Relaxed structures from a DFT study of the reaction N-AlEt2* + N2H4 → N-AlEt(NHNH2)* + C2H6 (co-reactant's ligand exchange; following N-H* + AlEt3 → N-AlEt2* + C2H6; the grafted Al is bonded to one N and one NH2 of the surface) on AlN(10-10), with one NH2 on each top Al and one H on each top N

They can include metastable forms and reference structures, such as a clean host or a free molecule. Learned potentials proposed many of the starting structures, and made any amorphous part.

A slab (Al49C4H49N62), relaxed in r2SCAN+rVV10 with the first 72 atoms held:
164
Lattice="10.556 0 0 -4.6852 8.7729 0 0 0 32.5" pbc="T T F"
H 1.182 0.505 6
H 3.92 1.971 6
H 6.657 3.428 6
H -1.161 4.895 6
H 1.577 6.352 6
H 4.315 7.818 6
H 2.739 0.37 6.476
H 5.476 1.83 6.475
H 8.215 3.294 6.476
H 0.396 4.754 6.476
H 3.135 6.218 6.476
H 5.872 7.679 6.476
N 1.778 0.233 6.77
N 4.515 1.695 6.77
N 7.253 3.156 6.77
N -0.566 4.62 6.77
N 2.173 6.081 6.771
N 4.91 7.544 6.77
H 8.093 1.277 7.665
H 0.274 2.738 7.665
H 3.012 4.201 7.665
H 5.75 5.662 7.665
H -2.068 7.125 7.665
H 0.67 8.586 7.665
Al 1.391 0.721 8.49
Al 4.128 2.183 8.49
Al 6.866 3.645 8.49
Al -0.952 5.107 8.49
Al 1.786 6.569 8.49
Al 4.524 8.031 8.49
N 8.298 0.921 8.608
N 0.48 2.384 8.607
N 3.218 3.846 8.607
N 5.956 5.308 8.607
N -1.863 6.77 8.607
N 0.875 8.232 8.607
N 3.023 0.95 9.423
N 5.761 2.412 9.423
N -2.057 3.875 9.423
N 0.681 5.337 9.423
N 3.418 6.799 9.423
N -4.4 8.261 9.423
Al 6.633 0.752 9.457
Al 9.371 2.214 9.457
Al 1.553 3.676 9.457
Al 4.29 5.138 9.457
Al 7.028 6.6 9.457
Al -0.79 8.062 9.457
Al 0.003 0.001 11.213
N 6.924 0.212 11.232
Al 2.741 1.463 11.213
N -0.894 1.674 11.232
Al 5.479 2.925 11.213
N 1.844 3.136 11.232
Al -2.339 4.387 11.213
N 4.581 4.598 11.232
Al 0.398 5.849 11.213
N -3.237 6.06 11.232
Al 3.136 7.311 11.213
N -0.499 7.522 11.232
Al 5.278 0.001 12.131
N 1.648 0.214 12.116
Al 8.016 1.463 12.131
N 4.386 1.676 12.116
Al 0.198 2.925 12.131
N 7.124 3.138 12.116
Al 2.936 4.387 12.131
N -0.694 4.6 12.116
Al 5.673 5.849 12.131
N 2.043 6.062 12.116
Al -2.145 7.311 12.131
N 4.781 7.524 12.116
Al 1.373 0.732 13.908
N 8.292 0.945 13.919
Al 4.109 2.193 13.906
N 0.477 2.405 13.919
Al 6.843 3.653 13.908
N 3.214 3.868 13.918
Al -0.968 5.122 13.909
N 5.953 5.329 13.917
Al 1.766 6.579 13.911
N -1.866 6.794 13.919
Al 4.497 8.042 13.906
N 0.871 8.253 13.922
Al 6.649 0.728 14.824
N 3.021 0.943 14.81
Al -1.171 2.194 14.813
N 5.75 2.401 14.814
Al 1.566 3.66 14.814
N -2.063 3.869 14.8
Al 4.305 5.123 14.811
N 0.674 5.333 14.816
Al -3.512 6.582 14.812
N 3.41 6.796 14.815
Al -0.772 8.038 14.824
N 6.145 8.252 14.799
Al 10.532 0.022 16.568
N 6.931 0.216 16.615
Al 2.736 1.483 16.587
N 9.656 1.675 16.602
Al 5.455 2.936 16.594
N 1.849 3.138 16.601
Al -2.345 4.42 16.569
N 4.587 4.601 16.596
Al 0.428 5.879 16.617
N -3.23 6.071 16.603
Al 3.09 7.306 16.612
N -0.501 7.518 16.615
N 1.637 0.202 17.407
N 7.131 3.138 17.413
N -0.679 4.578 17.422
N 4.786 7.499 17.431
Al 8.017 1.47 17.523
N 4.403 1.631 17.467
Al 0.214 2.898 17.525
Al 2.924 4.425 17.462
Al 5.696 5.822 17.521
N 2.041 6.072 17.515
Al -2.139 7.317 17.527
Al 0.619 8.714 17.541
H 1.462 0.588 18.345
H 4.195 1.887 18.442
H 6.899 3.473 18.356
H -0.854 4.878 18.385
H 4.64 7.765 18.406
N 6.026 5.282 19.242
N 8.142 1.197 19.318
N 0.496 2.342 19.25
N 3.066 4.257 19.291
N -1.879 7.033 19.301
N 1.073 8.124 19.258
H 6.51 0.005 19.512
H 6.992 5.372 19.536
Al 1.99 6.254 19.521
H -0.325 1.85 19.594
H 4.018 4.256 19.647
H 2.633 3.433 19.691
H 8.499 0.413 19.842
H -1.047 6.7 19.76
H 0.68 3.067 19.932
H 2.973 0.277 19.974
H 7.995 1.962 19.961
H 5.462 5.619 20.011
H -2.636 7.028 19.969
H 0.386 8.283 19.996
H -0.22 4.902 20.34
H 4.357 7.404 20.332
N 3.222 1.144 20.455
H 2.349 1.556 20.777
C 0.61 5.466 20.787
C 3.458 6.932 20.76
H 3.851 6.018 21.228
H 0.123 6.33 21.268
H 7.236 0.013 21.532
N 4.079 0.752 21.541
H 1.712 3.72 21.565
H 4.641 1.554 21.797
C 1.197 4.615 21.926
C 2.928 7.827 21.894
H 3.545 0.48 22.361
H 2.087 7.354 22.407
H 1.944 5.174 22.494
H 0.436 4.279 22.638
H 3.687 8.045 22.654

A slab (Al49C4H49N62), relaxed in r2SCAN+rVV10 with the first 72 atoms held:
164
Lattice="10.556 0 0 -4.6852 8.7729 0 0 0 32.5" pbc="T T F"
H 1.182 0.505 6
H 3.92 1.971 6
H 6.657 3.428 6
H -1.161 4.895 6
H 1.577 6.352 6
H 4.315 7.818 6
H 2.739 0.37 6.476
H 5.476 1.83 6.475
H 8.215 3.294 6.476
H 0.396 4.754 6.476
H 3.135 6.218 6.476
H 5.872 7.679 6.476
N 1.778 0.233 6.77
N 4.515 1.695 6.77
N 7.253 3.156 6.77
N -0.566 4.62 6.77
N 2.173 6.081 6.771
N 4.91 7.544 6.77
H 8.093 1.277 7.665
H 0.274 2.738 7.665
H 3.012 4.201 7.665
H 5.75 5.662 7.665
H -2.068 7.125 7.665
H 0.67 8.586 7.665
Al 1.391 0.721 8.49
Al 4.128 2.183 8.49
Al 6.866 3.645 8.49
Al -0.952 5.107 8.49
Al 1.786 6.569 8.49
Al 4.524 8.031 8.49
N 8.298 0.921 8.608
N 0.48 2.384 8.607
N 3.218 3.846 8.607
N 5.956 5.308 8.607
N -1.863 6.77 8.607
N 0.875 8.232 8.607
N 3.023 0.95 9.423
N 5.761 2.412 9.423
N -2.057 3.875 9.423
N 0.681 5.337 9.423
N 3.418 6.799 9.423
N -4.4 8.261 9.423
Al 6.633 0.752 9.457
Al 9.371 2.214 9.457
Al 1.553 3.676 9.457
Al 4.29 5.138 9.457
Al 7.028 6.6 9.457
Al -0.79 8.062 9.457
Al 0.003 0.001 11.213
N 6.924 0.212 11.232
Al 2.741 1.463 11.213
N -0.894 1.674 11.232
Al 5.479 2.925 11.213
N 1.844 3.136 11.232
Al -2.339 4.387 11.213
N 4.581 4.598 11.232
Al 0.398 5.849 11.213
N -3.237 6.06 11.232
Al 3.136 7.311 11.213
N -0.499 7.522 11.232
Al 5.278 0.001 12.131
N 1.648 0.214 12.116
Al 8.016 1.463 12.131
N 4.386 1.676 12.116
Al 0.198 2.925 12.131
N 7.124 3.138 12.116
Al 2.936 4.387 12.131
N -0.694 4.6 12.116
Al 5.673 5.849 12.131
N 2.043 6.062 12.116
Al -2.145 7.311 12.131
N 4.781 7.524 12.116
Al 1.372 0.732 13.908
N 8.293 0.944 13.916
Al 4.109 2.193 13.905
N 0.475 2.404 13.918
Al 6.845 3.653 13.909
N 3.214 3.868 13.919
Al -0.968 5.123 13.906
N 5.954 5.329 13.92
Al 1.768 6.578 13.912
N -1.868 6.793 13.917
Al 4.499 8.041 13.908
N 0.872 8.252 13.92
Al 6.651 0.728 14.82
N 3.021 0.942 14.806
Al 9.383 2.193 14.815
N 5.75 2.401 14.81
Al 1.564 3.658 14.813
N -2.059 3.871 14.798
Al 4.308 5.121 14.816
N 0.672 5.331 14.812
Al -3.511 6.583 14.818
N 3.414 6.793 14.814
Al -0.774 8.036 14.82
N -4.409 8.254 14.804
Al 10.532 0.02 16.575
N 6.936 0.211 16.606
Al 2.743 1.486 16.582
N 9.648 1.671 16.607
Al 5.462 2.933 16.594
N 1.844 3.136 16.601
Al -2.347 4.422 16.567
N 4.587 4.595 16.607
Al 0.427 5.88 16.608
N -3.226 6.077 16.61
Al 3.096 7.303 16.612
N -0.507 7.514 16.609
N 1.641 0.216 17.413
N 7.139 3.138 17.394
N -0.678 4.58 17.429
N 4.793 7.493 17.434
Al 7.997 1.47 17.529
N 4.41 1.626 17.455
Al 0.206 2.89 17.52
Al 2.923 4.426 17.459
Al 5.699 5.813 17.536
N 2.038 6.07 17.499
Al -2.142 7.327 17.534
Al 0.629 8.713 17.518
H 6.914 3.533 18.323
H 1.505 0.592 18.359
H 4.204 1.84 18.446
H -0.83 4.853 18.402
H 4.636 7.765 18.407
N 6.079 5.218 19.219
N 0.94 8.042 19.238
N 8.008 1.17 19.327
N 0.449 2.326 19.258
N 2.908 4.244 19.296
N -1.955 7.15 19.344
H -0.225 1.612 19.519
H 2.268 3.494 19.544
Al 1.947 6.212 19.511
H 0.012 7.911 19.646
H 6.868 5.682 19.655
H 8.215 0.303 19.801
H 1.426 8.746 19.79
H 8.258 1.93 19.946
H 3.736 4.064 19.856
H 5.388 5.063 19.938
H -1.534 6.401 19.873
H -2.65 7.589 19.934
H 0.398 3.013 20
H -0.309 4.897 20.321
H 4.304 7.358 20.351
N 3.855 1.57 20.516
H 5.71 2.288 20.498
H 2.943 1.935 20.769
C 0.531 5.449 20.772
C 3.392 6.901 20.763
H 3.934 0.638 20.915
N 4.855 2.468 21.019
H 3.777 5.977 21.217
H 0.052 6.318 21.247
H 1.552 3.655 21.543
H 2.544 8.771 21.58
C 1.1 4.582 21.908
C 2.867 7.779 21.913
H 5.054 2.296 22.001
H 1.897 5.104 22.443
H 1.998 7.322 22.393
H 0.346 4.295 22.649
H 3.615 7.943 22.696

A slab (Al49C4H49N62), relaxed in r2SCAN+rVV10 with the first 72 atoms held:
164
Lattice="10.556 0 0 -4.6852 8.7729 0 0 0 32.5" pbc="T T F"
H 1.182 0.505 6
H 3.92 1.971 6
H 6.657 3.428 6
H -1.161 4.895 6
H 1.577 6.352 6
H 4.315 7.818 6
H 2.739 0.37 6.476
H 5.476 1.83 6.475
H 8.215 3.294 6.476
H 0.396 4.754 6.476
H 3.135 6.218 6.476
H 5.872 7.679 6.476
N 1.778 0.233 6.77
N 4.515 1.695 6.77
N 7.253 3.156 6.77
N -0.566 4.62 6.77
N 2.173 6.081 6.771
N 4.91 7.544 6.77
H 8.093 1.277 7.665
H 0.274 2.738 7.665
H 3.012 4.201 7.665
H 5.75 5.662 7.665
H -2.068 7.125 7.665
H 0.67 8.586 7.665
Al 1.391 0.721 8.49
Al 4.128 2.183 8.49
Al 6.866 3.645 8.49
Al -0.952 5.107 8.49
Al 1.786 6.569 8.49
Al 4.524 8.031 8.49
N 8.298 0.921 8.608
N 0.48 2.384 8.607
N 3.218 3.846 8.607
N 5.956 5.308 8.607
N -1.863 6.77 8.607
N 0.875 8.232 8.607
N 3.023 0.95 9.423
N 5.761 2.412 9.423
N -2.057 3.875 9.423
N 0.681 5.337 9.423
N 3.418 6.799 9.423
N -4.4 8.261 9.423
Al 6.633 0.752 9.457
Al 9.371 2.214 9.457
Al 1.553 3.676 9.457
Al 4.29 5.138 9.457
Al 7.028 6.6 9.457
Al -0.79 8.062 9.457
Al 0.003 0.001 11.213
N 6.924 0.212 11.232
Al 2.741 1.463 11.213
N -0.894 1.674 11.232
Al 5.479 2.925 11.213
N 1.844 3.136 11.232
Al -2.339 4.387 11.213
N 4.581 4.598 11.232
Al 0.398 5.849 11.213
N -3.237 6.06 11.232
Al 3.136 7.311 11.213
N -0.499 7.522 11.232
Al 5.278 0.001 12.131
N 1.648 0.214 12.116
Al 8.016 1.463 12.131
N 4.386 1.676 12.116
Al 0.198 2.925 12.131
N 7.124 3.138 12.116
Al 2.936 4.387 12.131
N -0.694 4.6 12.116
Al 5.673 5.849 12.131
N 2.043 6.062 12.116
Al -2.145 7.311 12.131
N 4.781 7.524 12.116
Al 1.371 0.732 13.904
N 8.294 0.943 13.915
Al 4.107 2.192 13.902
N 0.481 2.409 13.919
Al 6.845 3.657 13.903
N 3.213 3.868 13.919
Al -0.963 5.122 13.912
N 5.948 5.329 13.919
Al 1.765 6.578 13.915
N -1.863 6.792 13.918
Al 4.494 8.039 13.909
N 0.872 8.252 13.921
Al 6.655 0.725 14.819
N 3.02 0.939 14.799
Al -1.169 2.196 14.807
N 5.754 2.4 14.796
Al 1.568 3.662 14.827
N -2.061 3.869 14.793
Al 4.299 5.122 14.82
N 0.678 5.337 14.833
Al -3.513 6.582 14.811
N 3.404 6.794 14.828
Al -0.77 8.033 14.825
N 6.143 8.251 14.793
Al 10.538 0.023 16.563
N 6.938 0.21 16.613
Al 2.724 1.491 16.569
N 9.657 1.676 16.591
Al 5.45 2.952 16.562
N 1.846 3.151 16.616
Al -2.345 4.421 16.562
N 4.574 4.609 16.606
Al 0.433 5.86 16.644
N -3.227 6.072 16.594
Al 3.096 7.293 16.631
N -0.484 7.511 16.621
N 1.65 0.195 17.383
N 4.397 1.645 17.416
N 7.117 3.139 17.386
N -0.69 4.562 17.436
N 4.793 7.502 17.432
Al 8.023 1.485 17.508
Al 0.209 2.888 17.539
Al 5.703 5.823 17.522
Al -2.137 7.315 17.526
Al 0.606 8.76 17.501
Al 2.94 4.392 17.553
N 2.045 6.064 17.604
H 1.425 0.584 18.314
H 6.896 3.485 18.329
H 4.174 2.011 18.352
H -0.897 4.901 18.382
H 4.649 7.769 18.408
N 0.606 2.261 19.206
N 3.391 3.781 19.237
N 6.086 5.281 19.23
N 8.134 1.262 19.315
N -1.867 6.888 19.268
N 1.032 8.307 19.27
H 6.51 0.175 19.48
H 4.349 4.03 19.483
H 7.06 5.387 19.495
Al 1.857 6.554 19.5
H 1.486 2.562 19.605
H -0.974 6.95 19.73
H 8.772 0.659 19.814
H 7.947 2.061 19.908
H -0.094 2.252 19.934
H 2.821 4.051 20.029
H 5.534 5.602 20.015
H -2.572 7.004 19.982
H 0.314 8.589 19.953
H -0.129 4.898 20.239
H 4.351 7.411 20.232
H 2.205 0.263 20.623
H 3.896 1.998 20.745
C 0.659 5.482 20.724
C 3.456 6.94 20.659
H 3.82 5.977 21.041
N 3.915 1.076 21.183
H 0.11 6.281 21.25
H 1.646 3.649 21.435
N 2.587 0.619 21.493
H 7.395 0.016 21.57
H 1.995 1.4 21.768
C 1.283 4.606 21.823
C 3.001 7.779 21.869
H 4.418 1.151 22.059
H 2.13 5.088 22.318
H 2.128 7.337 22.358
H 0.559 4.353 22.605
H 3.779 7.878 22.632

A slab (Al49C4H49N62), relaxed in r2SCAN+rVV10 with the first 72 atoms held:
164
Lattice="10.556 0 0 -4.6852 8.7729 0 0 0 32.5" pbc="T T F"
H 1.182 0.505 6
H 3.92 1.971 6
H 6.657 3.428 6
H -1.161 4.895 6
H 1.577 6.352 6
H 4.315 7.818 6
H 2.739 0.37 6.476
H 5.476 1.83 6.475
H 8.215 3.294 6.476
H 0.396 4.754 6.476
H 3.135 6.218 6.476
H 5.872 7.679 6.476
N 1.778 0.233 6.77
N 4.515 1.695 6.77
N 7.253 3.156 6.77
N -0.566 4.62 6.77
N 2.173 6.081 6.771
N 4.91 7.544 6.77
H 8.093 1.277 7.665
H 0.274 2.738 7.665
H 3.012 4.201 7.665
H 5.75 5.662 7.665
H -2.068 7.125 7.665
H 0.67 8.586 7.665
Al 1.391 0.721 8.49
Al 4.128 2.183 8.49
Al 6.866 3.645 8.49
Al -0.952 5.107 8.49
Al 1.786 6.569 8.49
Al 4.524 8.031 8.49
N 8.298 0.921 8.608
N 0.48 2.384 8.607
N 3.218 3.846 8.607
N 5.956 5.308 8.607
N -1.863 6.77 8.607
N 0.875 8.232 8.607
N 3.023 0.95 9.423
N 5.761 2.412 9.423
N -2.057 3.875 9.423
N 0.681 5.337 9.423
N 3.418 6.799 9.423
N -4.4 8.261 9.423
Al 6.633 0.752 9.457
Al 9.371 2.214 9.457
Al 1.553 3.676 9.457
Al 4.29 5.138 9.457
Al 7.028 6.6 9.457
Al -0.79 8.062 9.457
Al 0.003 0.001 11.213
N 6.924 0.212 11.232
Al 2.741 1.463 11.213
N -0.894 1.674 11.232
Al 5.479 2.925 11.213
N 1.844 3.136 11.232
Al -2.339 4.387 11.213
N 4.581 4.598 11.232
Al 0.398 5.849 11.213
N -3.237 6.06 11.232
Al 3.136 7.311 11.213
N -0.499 7.522 11.232
Al 5.278 0.001 12.131
N 1.648 0.214 12.116
Al 8.016 1.463 12.131
N 4.386 1.676 12.116
Al 0.198 2.925 12.131
N 7.124 3.138 12.116
Al 2.936 4.387 12.131
N -0.694 4.6 12.116
Al 5.673 5.849 12.131
N 2.043 6.062 12.116
Al -2.145 7.311 12.131
N 4.781 7.524 12.116
Al 1.37 0.732 13.905
N 8.293 0.942 13.916
Al 4.108 2.193 13.904
N 0.476 2.407 13.92
Al 6.845 3.656 13.904
N 3.214 3.867 13.918
Al -0.965 5.122 13.91
N 5.95 5.331 13.919
Al 1.767 6.58 13.912
N -1.866 6.791 13.916
Al 4.497 8.039 13.912
N 0.872 8.253 13.918
Al 6.653 0.725 14.818
N 3.019 0.94 14.803
Al 9.383 2.192 14.814
N 5.755 2.401 14.801
Al 1.568 3.66 14.818
N -2.06 3.869 14.796
Al 4.302 5.123 14.818
N 0.679 5.335 14.824
Al -3.512 6.582 14.815
N 3.406 6.793 14.826
Al -0.773 8.034 14.818
N 6.146 8.254 14.802
Al 10.538 0.022 16.575
N 6.935 0.201 16.607
Al 2.73 1.488 16.576
N 9.646 1.67 16.604
Al 5.457 2.954 16.572
N 1.841 3.142 16.605
Al -2.352 4.42 16.563
N 4.576 4.61 16.603
Al 0.434 5.873 16.626
N -3.227 6.073 16.602
Al 3.099 7.29 16.631
N -0.492 7.512 16.605
N 1.651 0.205 17.412
N 4.41 1.634 17.418
N 7.126 3.14 17.399
N -0.687 4.58 17.42
N 4.793 7.503 17.435
Al 7.998 1.47 17.526
Al 0.205 2.893 17.512
Al 2.936 4.385 17.53
Al 5.698 5.821 17.53
Al -2.136 7.313 17.538
Al 0.613 8.742 17.493
N 2.044 6.056 17.583
H 6.899 3.519 18.332
H 1.472 0.577 18.355
H 4.213 1.988 18.36
H -0.842 4.837 18.396
H 4.662 7.771 18.412
N 0.426 2.342 19.248
N 3.213 3.844 19.243
N 6.052 5.265 19.237
N 8.075 1.193 19.318
N -1.93 7.059 19.317
N 0.871 8.173 19.265
Al 1.837 6.453 19.498
H -0.458 1.964 19.59
H 2.749 3.035 19.637
H 6.887 5.732 19.59
H -0.074 8.056 19.649
H 4.12 3.916 19.682
H 6.041 0.133 19.781
H 8.303 0.358 19.834
H -1.486 6.305 19.817
H 0.714 3.056 19.906
H 7.88 1.939 19.972
H 5.348 5.388 19.953
H -2.413 7.648 19.995
H -0.199 4.858 20.25
H 4.31 7.347 20.292
H 1.26 1.062 20.634
C 0.584 5.457 20.736
C 3.384 6.92 20.699
H 3.701 5.945 21.092
H 0.026 6.262 21.24
N 1.816 0.494 21.276
N 3.13 1.077 21.293
H 1.849 3.803 21.423
H 7.331 0.014 21.612
H 3.775 0.364 21.615
C 1.214 4.59 21.837
C 2.931 7.771 21.9
H 3.184 1.849 21.953
H 1.38 0.524 22.193
H 2.056 7.336 22.39
H 0.464 4.116 22.48
H 1.863 5.184 22.485
H 3.71 7.87 22.663

A slab (Al49C4H45N60), relaxed in r2SCAN+rVV10 with the first 72 atoms held:
158
Lattice="10.556 0 0 -4.6852 8.7729 0 0 0 32.5" pbc="T T F"
H 1.182 0.505 6
H 3.92 1.971 6
H 6.657 3.428 6
H -1.161 4.895 6
H 1.577 6.352 6
H 4.315 7.818 6
H 2.739 0.37 6.476
H 5.476 1.83 6.475
H 8.215 3.294 6.476
H 0.396 4.754 6.476
H 3.135 6.218 6.476
H 5.872 7.679 6.476
N 1.778 0.233 6.77
N 4.515 1.695 6.77
N 7.253 3.156 6.77
N -0.566 4.62 6.77
N 2.173 6.081 6.771
N 4.91 7.544 6.77
H 8.093 1.277 7.665
H 0.274 2.738 7.665
H 3.012 4.201 7.665
H 5.75 5.662 7.665
H -2.068 7.125 7.665
H 0.67 8.586 7.665
Al 1.391 0.721 8.49
Al 4.128 2.183 8.49
Al 6.866 3.645 8.49
Al -0.952 5.107 8.49
Al 1.786 6.569 8.49
Al 4.524 8.031 8.49
N 8.298 0.921 8.608
N 0.48 2.384 8.607
N 3.218 3.846 8.607
N 5.956 5.308 8.607
N -1.863 6.77 8.607
N 0.875 8.232 8.607
N 3.023 0.95 9.423
N 5.761 2.412 9.423
N -2.057 3.875 9.423
N 0.681 5.337 9.423
N 3.418 6.799 9.423
N -4.4 8.261 9.423
Al 6.633 0.752 9.457
Al 9.371 2.214 9.457
Al 1.553 3.676 9.457
Al 4.29 5.138 9.457
Al 7.028 6.6 9.457
Al -0.79 8.062 9.457
Al 0.003 0.001 11.213
N 6.924 0.212 11.232
Al 2.741 1.463 11.213
N -0.894 1.674 11.232
Al 5.479 2.925 11.213
N 1.844 3.136 11.232
Al -2.339 4.387 11.213
N 4.581 4.598 11.232
Al 0.398 5.849 11.213
N -3.237 6.06 11.232
Al 3.136 7.311 11.213
N -0.499 7.522 11.232
Al 5.278 0.001 12.131
N 1.648 0.214 12.116
Al 8.016 1.463 12.131
N 4.386 1.676 12.116
Al 0.198 2.925 12.131
N 7.124 3.138 12.116
Al 2.936 4.387 12.131
N -0.694 4.6 12.116
Al 5.673 5.849 12.131
N 2.043 6.062 12.116
Al -2.145 7.311 12.131
N 4.781 7.524 12.116
Al 1.374 0.733 13.908
N 8.298 0.948 13.918
Al 4.105 2.194 13.905
N 0.48 2.405 13.921
Al 6.842 3.655 13.906
N 3.213 3.869 13.922
Al -0.973 5.121 13.904
N 5.951 5.329 13.924
Al 1.768 6.572 13.914
N -1.871 6.793 13.917
Al 4.503 8.043 13.906
N 0.872 8.251 13.92
Al 6.653 0.725 14.808
N 3.02 0.94 14.809
Al -1.165 2.198 14.81
N 5.753 2.398 14.805
Al 1.567 3.665 14.828
N -2.065 3.867 14.804
Al 4.298 5.124 14.827
N 0.658 5.326 14.798
Al -3.513 6.582 14.819
N 3.421 6.803 14.798
Al -0.774 8.034 14.817
N -4.407 8.256 14.81
Al 10.544 0.018 16.581
N 6.941 0.215 16.605
Al 2.732 1.493 16.582
N -0.896 1.678 16.613
Al 5.448 2.947 16.576
N 1.846 3.136 16.614
Al -2.354 4.419 16.57
N 4.584 4.598 16.614
Al 0.447 5.87 16.607
N -3.223 6.076 16.616
Al 3.087 7.272 16.608
N -0.498 7.518 16.607
N 1.653 0.2 17.429
N 4.409 1.63 17.444
N 7.126 3.123 17.415
N -0.695 4.576 17.433
N 2.037 6.062 17.438
N 4.789 7.503 17.439
Al 8.01 1.471 17.465
Al 0.224 2.907 17.532
Al 5.692 5.818 17.526
Al -2.121 7.318 17.535
Al 0.62 8.738 17.486
Al 2.904 4.457 17.551
H 6.891 3.534 18.335
H 1.441 0.568 18.365
H 4.168 1.989 18.377
H -0.824 4.865 18.402
H 4.632 7.721 18.424
H 1.427 7.323 19.102
N 3.274 3.806 19.241
N 6.127 5.271 19.221
N 0.533 2.362 19.261
N -1.815 7.12 19.34
N 1.001 8.247 19.286
N 8.198 1.189 19.358
H 4.24 3.847 19.54
H 9.106 0.775 19.571
H 1.487 2.55 19.566
H 6.973 5.702 19.577
H 8.293 2.134 19.732
H 0.074 8.027 19.676
H -1.394 6.337 19.823
H -0.067 2.579 20.045
H 2.734 4.179 20.013
H 5.455 5.287 19.975
H -2.445 7.565 19.995
H 3.554 6.512 20.248
Al 6.782 0.455 20.518
H 5.262 2.573 20.6
H 4.855 7.587 20.753
C 3.977 7.037 21.113
H 7.497 3.519 21.164
C 5.897 2.029 21.306
H 4.364 6.263 21.789
C 2.954 7.966 21.771
C 6.908 3.004 21.933
H 5.206 1.683 22.087
H 2.163 7.361 22.234
H 6.436 3.795 22.524
H 7.614 2.492 22.595
H 3.425 8.495 22.609

A slab (Al49C4H45N60), relaxed in r2SCAN+rVV10 with the first 72 atoms held:
158
Lattice="10.556 0 0 -4.6852 8.7729 0 0 0 32.5" pbc="T T F"
H 1.182 0.505 6
H 3.92 1.971 6
H 6.657 3.428 6
H -1.161 4.895 6
H 1.577 6.352 6
H 4.315 7.818 6
H 2.739 0.37 6.476
H 5.476 1.83 6.475
H 8.215 3.294 6.476
H 0.396 4.754 6.476
H 3.135 6.218 6.476
H 5.872 7.679 6.476
N 1.778 0.233 6.77
N 4.515 1.695 6.77
N 7.253 3.156 6.77
N -0.566 4.62 6.77
N 2.173 6.081 6.771
N 4.91 7.544 6.77
H 8.093 1.277 7.665
H 0.274 2.738 7.665
H 3.012 4.201 7.665
H 5.75 5.662 7.665
H -2.068 7.125 7.665
H 0.67 8.586 7.665
Al 1.391 0.721 8.49
Al 4.128 2.183 8.49
Al 6.866 3.645 8.49
Al -0.952 5.107 8.49
Al 1.786 6.569 8.49
Al 4.524 8.031 8.49
N 8.298 0.921 8.608
N 0.48 2.384 8.607
N 3.218 3.846 8.607
N 5.956 5.308 8.607
N -1.863 6.77 8.607
N 0.875 8.232 8.607
N 3.023 0.95 9.423
N 5.761 2.412 9.423
N -2.057 3.875 9.423
N 0.681 5.337 9.423
N 3.418 6.799 9.423
N -4.4 8.261 9.423
Al 6.633 0.752 9.457
Al 9.371 2.214 9.457
Al 1.553 3.676 9.457
Al 4.29 5.138 9.457
Al 7.028 6.6 9.457
Al -0.79 8.062 9.457
Al 0.003 0.001 11.213
N 6.924 0.212 11.232
Al 2.741 1.463 11.213
N -0.894 1.674 11.232
Al 5.479 2.925 11.213
N 1.844 3.136 11.232
Al -2.339 4.387 11.213
N 4.581 4.598 11.232
Al 0.398 5.849 11.213
N -3.237 6.06 11.232
Al 3.136 7.311 11.213
N -0.499 7.522 11.232
Al 5.278 0.001 12.131
N 1.648 0.214 12.116
Al 8.016 1.463 12.131
N 4.386 1.676 12.116
Al 0.198 2.925 12.131
N 7.124 3.138 12.116
Al 2.936 4.387 12.131
N -0.694 4.6 12.116
Al 5.673 5.849 12.131
N 2.043 6.062 12.116
Al -2.145 7.311 12.131
N 4.781 7.524 12.116
Al 1.369 0.732 13.904
N 8.294 0.942 13.917
Al 4.109 2.193 13.902
N 0.476 2.407 13.92
Al 6.847 3.657 13.904
N 3.213 3.868 13.919
Al -0.965 5.122 13.911
N 5.95 5.331 13.92
Al 1.766 6.58 13.913
N -1.866 6.791 13.917
Al 4.496 8.039 13.911
N 0.871 8.252 13.92
Al 6.653 0.725 14.819
N 3.019 0.94 14.797
Al 9.383 2.194 14.815
N 5.757 2.402 14.797
Al 1.566 3.662 14.82
N -2.06 3.871 14.799
Al 4.301 5.123 14.819
N 0.677 5.336 14.827
Al -3.511 6.582 14.816
N 3.405 6.793 14.826
Al -0.773 8.034 14.82
N 6.144 8.252 14.799
Al 10.534 0.024 16.569
N 6.932 0.199 16.609
Al 2.727 1.493 16.566
N 9.645 1.672 16.604
Al 5.459 2.953 16.566
N 1.838 3.148 16.606
Al -2.349 4.419 16.568
N 4.578 4.611 16.604
Al 0.435 5.868 16.631
N -3.223 6.074 16.607
Al 3.098 7.29 16.63
N -0.492 7.509 16.612
N 1.646 0.211 17.396
N 4.406 1.636 17.403
N 7.126 3.138 17.398
N -0.686 4.577 17.431
N 4.793 7.503 17.432
Al 7.999 1.467 17.526
Al 0.207 2.888 17.528
Al 2.94 4.382 17.535
Al 5.699 5.822 17.528
Al -2.139 7.329 17.531
Al 0.607 8.751 17.495
N 2.047 6.055 17.588
H 1.466 0.612 18.33
H 4.192 2.046 18.323
H 6.893 3.505 18.333
H -0.843 4.838 18.406
H 4.658 7.774 18.407
N 0.464 2.272 19.231
N 3.258 3.752 19.207
N 6.054 5.268 19.235
N 8.046 1.17 19.317
N -1.932 7.147 19.331
N 0.887 8.206 19.271
Al 1.822 6.478 19.492
H -0.344 1.762 19.578
H 6.916 5.674 19.591
H 6.125 0.157 19.735
H 2.66 3.091 19.678
H -0.031 8.134 19.716
H 8.325 0.343 19.822
H 4.088 3.915 19.756
H -1.479 6.419 19.863
H -2.587 7.616 19.944
H 8.038 1.948 19.963
H 0.74 2.9 19.974
H 5.364 5.404 19.962
H -0.193 4.834 20.193
H 4.307 7.323 20.303
C 0.565 5.451 20.695
C 3.374 6.899 20.698
H 3.677 5.917 21.085
H -0.015 6.244 21.192
H 1.846 3.819 21.434
H 7.37 0.005 21.622
C 1.186 4.6 21.815
C 2.913 7.745 21.9
H 1.999 7.344 22.346
H 0.428 4.115 22.439
H 1.801 5.209 22.479
H 3.663 7.791 22.696
